Relaxed structures from a DFT study of SiCl4 adsorbed on bare Al(111)

They can include metastable forms and reference structures, such as a clean host or a free molecule. Learned potentials proposed many of the starting structures, and made any amorphous part.

A slab (Al64Cl4Si), relaxed in r2SCAN+rVV10 with the first 32 atoms held:
69
Lattice="11.281 0 0 -5.6405 9.7697 0 0 0 28" pbc="T T F"
Al 0 1.628 5
Al 2.82 1.628 5
Al 5.641 1.628 5
Al 8.461 1.628 5
Al -1.41 4.071 5
Al 1.41 4.071 5
Al 4.23 4.071 5
Al 7.051 4.071 5
Al -2.82 6.513 5
Al 0 6.513 5
Al 2.82 6.513 5
Al 5.641 6.513 5
Al -4.23 8.956 5
Al -1.41 8.956 5
Al 1.41 8.956 5
Al 4.23 8.956 5
Al 1.41 0.814 7.303
Al 4.23 0.814 7.303
Al 7.051 0.814 7.303
Al 9.871 0.814 7.303
Al 0 3.257 7.303
Al 2.82 3.257 7.303
Al 5.641 3.257 7.303
Al 8.461 3.257 7.303
Al -1.41 5.699 7.303
Al 1.41 5.699 7.303
Al 4.23 5.699 7.303
Al 7.051 5.699 7.303
Al -2.82 8.141 7.303
Al 0 8.141 7.303
Al 2.82 8.141 7.303
Al 5.641 8.141 7.303
Al 2.799 0.013 9.604
Al 11.269 0.007 9.614
Al 1.41 2.445 9.609
Al 7.038 2.45 9.601
Al -1.41 2.467 9.634
Al 4.215 2.453 9.607
Al -2.814 4.88 9.614
Al 2.807 4.893 9.611
Al 5.624 4.893 9.608
Al -1.414 7.33 9.6
Al 4.228 7.326 9.609
Al 7.029 7.339 9.605
Al 0.008 9.767 9.614
Al 2.799 9.757 9.634
Al -0.024 4.897 9.659
Al 1.388 7.342 9.659
Al 0.005 1.624 11.922
Al 2.814 1.633 11.935
Al 5.625 1.646 11.903
Al 8.441 1.64 11.913
Al 1.43 4.057 11.911
Al 4.227 4.072 11.934
Al 7.027 4.075 11.903
Al -2.851 6.532 11.877
Al 2.842 6.503 11.911
Al 5.633 6.517 11.935
Al -4.245 8.964 11.933
Al -1.442 8.973 11.876
Al 4.237 8.953 11.922
Al -0.018 6.524 12.025
Al -1.434 4.057 12.196
Al 1.41 8.983 12.196
Cl -1.316 4.267 14.472
Si -0.016 6.522 14.536
Cl 1.287 8.775 14.473
Cl -1.489 7.373 15.704
Cl 1.415 5.696 15.77

A slab (Al64Cl4Si), relaxed in r2SCAN+rVV10 with the first 32 atoms held:
69
Lattice="11.281 0 0 -5.6405 9.7697 0 0 0 28" pbc="T T F"
Al 0 1.628 5
Al 2.82 1.628 5
Al 5.641 1.628 5
Al 8.461 1.628 5
Al -1.41 4.071 5
Al 1.41 4.071 5
Al 4.23 4.071 5
Al 7.051 4.071 5
Al -2.82 6.513 5
Al 0 6.513 5
Al 2.82 6.513 5
Al 5.641 6.513 5
Al -4.23 8.956 5
Al -1.41 8.956 5
Al 1.41 8.956 5
Al 4.23 8.956 5
Al 1.41 0.814 7.303
Al 4.23 0.814 7.303
Al 7.051 0.814 7.303
Al 9.871 0.814 7.303
Al 0 3.257 7.303
Al 2.82 3.257 7.303
Al 5.641 3.257 7.303
Al 8.461 3.257 7.303
Al -1.41 5.699 7.303
Al 1.41 5.699 7.303
Al 4.23 5.699 7.303
Al 7.051 5.699 7.303
Al -2.82 8.141 7.303
Al 0 8.141 7.303
Al 2.82 8.141 7.303
Al 5.641 8.141 7.303
Al 8.455 0.007 9.611
Al 11.276 0.004 9.606
Al 9.861 2.448 9.609
Al 1.395 2.48 9.626
Al 4.219 2.452 9.585
Al 7.045 2.453 9.605
Al -2.825 4.897 9.602
Al 2.784 4.875 9.631
Al 5.628 4.898 9.603
Al -1.398 7.337 9.641
Al 1.384 7.318 9.618
Al 4.22 7.329 9.607
Al 7.038 7.334 9.603
Al -2.827 9.766 9.603
Al -0.027 9.768 9.596
Al 0.016 4.899 9.66
Al -0.028 1.625 11.898
Al 2.818 1.632 11.877
Al 5.633 1.646 11.888
Al 8.446 1.634 11.935
Al -1.435 4.061 11.907
Al 4.233 4.075 11.892
Al 7.039 4.078 11.92
Al -2.86 6.516 11.889
Al 2.81 6.519 11.903
Al 5.625 6.519 11.938
Al -4.26 8.958 11.915
Al 1.403 8.976 11.885
Al 4.214 8.956 11.932
Al -1.437 8.994 12.029
Al -0.008 6.522 12.095
Al 1.412 4.058 12.295
Cl 1.499 3.917 14.478
Si -0.258 6.982 14.534
Cl -1.366 8.863 14.634
Cl 1.431 7.451 15.62
Cl -1.443 5.768 15.705

A slab (Al64Cl4Si), relaxed in rev-vdW-DF2 with the first 32 atoms held:
69
Lattice="11.4311 0 0 -5.7155 9.8996 0 0 0 28.3724" pbc="T T F"
Al 0 1.65 5.066
Al 2.857 1.65 5.066
Al 5.716 1.65 5.066
Al 8.573 1.65 5.066
Al -1.429 4.125 5.066
Al 1.429 4.125 5.066
Al 4.286 4.125 5.066
Al 7.145 4.125 5.066
Al -2.857 6.6 5.066
Al 0 6.6 5.066
Al 2.857 6.6 5.066
Al 5.716 6.6 5.066
Al -4.286 9.075 5.066
Al -1.429 9.075 5.066
Al 1.429 9.075 5.066
Al 4.286 9.075 5.066
Al 1.429 0.825 7.4
Al 4.286 0.825 7.4
Al 7.145 0.825 7.4
Al 10.002 0.825 7.4
Al 0 3.3 7.4
Al 2.858 3.3 7.4
Al 5.716 3.3 7.4
Al 8.573 3.3 7.4
Al -1.429 5.775 7.4
Al 1.429 5.775 7.4
Al 4.286 5.775 7.4
Al 7.145 5.775 7.4
Al -2.857 8.249 7.4
Al 0 8.249 7.4
Al 2.858 8.249 7.4
Al 5.716 8.249 7.4
Al 5.717 0.001 9.744
Al 8.587 -0.001 9.737
Al 0.007 4.939 9.737
Al 2.873 4.936 9.742
Al -1.429 7.422 9.744
Al 1.438 7.419 9.72
Al 4.306 7.419 9.742
Al -1.419 2.469 9.751
Al 1.441 2.465 9.758
Al 4.296 2.469 9.762
Al 7.151 2.474 9.755
Al -2.853 4.945 9.756
Al 5.728 4.943 9.761
Al -4.277 7.42 9.763
Al -5.701 9.894 9.758
Al -2.851 9.896 9.764
Al 0.021 1.638 12.125
Al 2.88 1.638 12.144
Al 5.737 1.638 12.133
Al 8.593 1.639 12.113
Al -1.409 4.113 12.113
Al 1.45 4.113 12.112
Al 4.31 4.112 12.136
Al 7.166 4.112 12.14
Al -2.837 6.587 12.133
Al 0.021 6.588 12.071
Al 2.879 6.588 12.074
Al 5.738 6.586 12.136
Al -4.266 9.061 12.144
Al -1.408 9.062 12.128
Al 1.45 9.062 12.071
Al 4.308 9.062 12.112
Cl -0.135 6.4 15.728
Cl 3.193 6.398 15.733
Cl 1.531 9.282 15.729
Si 1.529 7.36 16.414
Cl 1.524 7.362 18.449

A slab (Al64Cl4Si), relaxed in vdW-DF2 with the first 32 atoms held:
69
Lattice="11.5698 0 0 -5.7849 10.0198 0 0 0 28.7168" pbc="T T F"
Al 0 1.67 5.128
Al 2.892 1.67 5.128
Al 5.785 1.67 5.128
Al 8.678 1.67 5.128
Al -1.446 4.175 5.128
Al 1.446 4.175 5.128
Al 4.338 4.175 5.128
Al 7.231 4.175 5.128
Al -2.892 6.68 5.128
Al 0 6.68 5.128
Al 2.892 6.68 5.128
Al 5.785 6.68 5.128
Al -4.338 9.185 5.128
Al -1.446 9.185 5.128
Al 1.446 9.185 5.128
Al 4.338 9.185 5.128
Al 1.446 0.835 7.49
Al 4.338 0.835 7.49
Al 7.231 0.835 7.49
Al 10.124 0.835 7.49
Al 0 3.34 7.49
Al 2.892 3.34 7.49
Al 5.785 3.34 7.49
Al 8.678 3.34 7.49
Al -1.446 5.845 7.49
Al 1.446 5.845 7.49
Al 4.338 5.845 7.49
Al 7.231 5.845 7.49
Al -2.892 8.349 7.49
Al 0 8.349 7.49
Al 2.892 8.349 7.49
Al 5.785 8.349 7.49
Al 1.47 7.5 9.831
Al 2.921 10.014 9.849
Al -1.422 2.493 9.869
Al 1.473 2.488 9.879
Al 4.362 2.493 9.887
Al 7.251 2.498 9.874
Al -2.875 4.998 9.876
Al 0.02 4.989 9.854
Al 2.923 4.986 9.862
Al 5.812 4.995 9.886
Al -4.315 7.502 9.888
Al -1.435 7.505 9.86
Al 4.375 7.5 9.86
Al -5.755 10.006 9.878
Al -2.873 10.009 9.887
Al 0.013 10.016 9.857
Al 0.039 6.659 12.214
Al 2.931 6.659 12.221
Al 1.485 9.164 12.205
Al 0.037 1.65 12.284
Al 2.933 1.649 12.313
Al 5.826 1.649 12.291
Al 8.715 1.65 12.264
Al -1.408 4.155 12.271
Al 1.485 4.156 12.273
Al 4.38 4.154 12.309
Al 7.271 4.154 12.304
Al -2.852 6.657 12.297
Al 5.825 6.656 12.308
Al -4.3 9.161 12.314
Al -1.405 9.162 12.282
Al 4.376 9.163 12.266
Cl 3.178 6.682 16.094
Cl -0.184 6.763 16.087
Cl 1.568 9.635 16.063
Si 1.519 7.7 16.774
Cl 1.514 7.72 18.83

A slab (Al64Cl4Si), relaxed in rev-vdW-DF2 with the first 32 atoms held:
69
Lattice="11.4311 0 0 -5.7155 9.8996 0 0 0 28.3724" pbc="T T F"
Al 0 1.65 5.066
Al 2.857 1.65 5.066
Al 5.716 1.65 5.066
Al 8.573 1.65 5.066
Al -1.429 4.125 5.066
Al 1.429 4.125 5.066
Al 4.286 4.125 5.066
Al 7.145 4.125 5.066
Al -2.857 6.6 5.066
Al 0 6.6 5.066
Al 2.857 6.6 5.066
Al 5.716 6.6 5.066
Al -4.286 9.075 5.066
Al -1.429 9.075 5.066
Al 1.429 9.075 5.066
Al 4.286 9.075 5.066
Al 1.429 0.825 7.4
Al 4.286 0.825 7.4
Al 7.145 0.825 7.4
Al 10.002 0.825 7.4
Al 0 3.3 7.4
Al 2.858 3.3 7.4
Al 5.716 3.3 7.4
Al 8.573 3.3 7.4
Al -1.429 5.775 7.4
Al 1.429 5.775 7.4
Al 4.286 5.775 7.4
Al 7.145 5.775 7.4
Al -2.857 8.249 7.4
Al 0 8.249 7.4
Al 2.858 8.249 7.4
Al 5.716 8.249 7.4
Al 8.582 0 9.748
Al -1.424 2.47 9.748
Al 1.425 2.509 9.749
Al 4.292 2.475 9.712
Al 7.155 2.479 9.738
Al -2.848 4.952 9.732
Al 5.716 4.956 9.73
Al -4.285 7.423 9.733
Al 1.416 7.402 9.748
Al 4.288 7.419 9.741
Al -5.708 9.895 9.74
Al -2.849 9.887 9.724
Al -0.013 9.889 9.721
Al 2.831 4.928 9.755
Al 0.03 4.956 9.773
Al -1.401 7.428 9.759
Al 2.881 1.641 12.036
Al -2.859 6.587 12.049
Al 0.006 1.637 12.075
Al 8.588 1.639 12.123
Al 5.737 1.653 12.053
Al -1.408 4.102 12.08
Al 4.307 4.112 12.056
Al 7.166 4.117 12.091
Al 2.865 6.577 12.077
Al 5.728 6.586 12.106
Al -4.286 9.06 12.081
Al 1.443 9.075 12.053
Al 4.293 9.055 12.116
Al -1.424 9.097 12.195
Al 0.03 6.575 12.256
Al 1.463 4.09 12.53
Cl 1.568 3.941 14.718
Si -0.23 7.052 14.704
Cl -1.352 8.965 14.784
Cl 1.456 7.543 15.82
Cl -1.45 5.85 15.884

A slab (Al64Cl4Si), relaxed in vdW-DF2 with the first 32 atoms held:
69
Lattice="11.5698 0 0 -5.7849 10.0198 0 0 0 28.7168" pbc="T T F"
Al 0 1.67 5.128
Al 2.892 1.67 5.128
Al 5.785 1.67 5.128
Al 8.678 1.67 5.128
Al -1.446 4.175 5.128
Al 1.446 4.175 5.128
Al 4.338 4.175 5.128
Al 7.231 4.175 5.128
Al -2.892 6.68 5.128
Al 0 6.68 5.128
Al 2.892 6.68 5.128
Al 5.785 6.68 5.128
Al -4.338 9.185 5.128
Al -1.446 9.185 5.128
Al 1.446 9.185 5.128
Al 4.338 9.185 5.128
Al 1.446 0.835 7.49
Al 4.338 0.835 7.49
Al 7.231 0.835 7.49
Al 10.124 0.835 7.49
Al 0 3.34 7.49
Al 2.892 3.34 7.49
Al 5.785 3.34 7.49
Al 8.678 3.34 7.49
Al -1.446 5.845 7.49
Al 1.446 5.845 7.49
Al 4.338 5.845 7.49
Al 7.231 5.845 7.49
Al -2.892 8.349 7.49
Al 0 8.349 7.49
Al 2.892 8.349 7.49
Al 5.785 8.349 7.49
Al 1.462 2.534 9.843
Al 4.363 2.51 9.847
Al -4.324 7.508 9.842
Al -1.408 7.487 9.825
Al -2.877 10.01 9.819
Al 0.019 10.015 9.843
Al -1.415 2.496 9.911
Al 7.258 2.507 9.879
Al -2.87 5.006 9.864
Al 0.031 5.017 9.863
Al 2.874 4.983 9.861
Al 5.795 5.009 9.851
Al 1.427 7.466 9.882
Al 4.34 7.496 9.866
Al -5.768 10.001 9.866
Al 2.914 10.008 9.892
Al 2.942 1.642 12.191
Al 5.844 1.664 12.244
Al 4.338 4.141 12.229
Al -2.821 6.663 12.196
Al -4.305 9.141 12.221
Al 1.449 9.13 12.242
Al -1.409 9.168 12.192
Al 0.07 1.647 12.252
Al 8.732 1.644 12.34
Al -1.304 4.172 12.291
Al 7.303 4.17 12.271
Al 2.801 6.535 12.281
Al 5.81 6.638 12.251
Al 4.337 9.109 12.3
Al 0.024 6.61 12.906
Al 1.535 3.991 13.232
Cl 1.749 3.725 15.386
Si -0.29 7.163 15.35
Cl -1.401 9.004 15.534
Cl -1.427 5.766 16.443
Cl 1.495 7.529 16.409
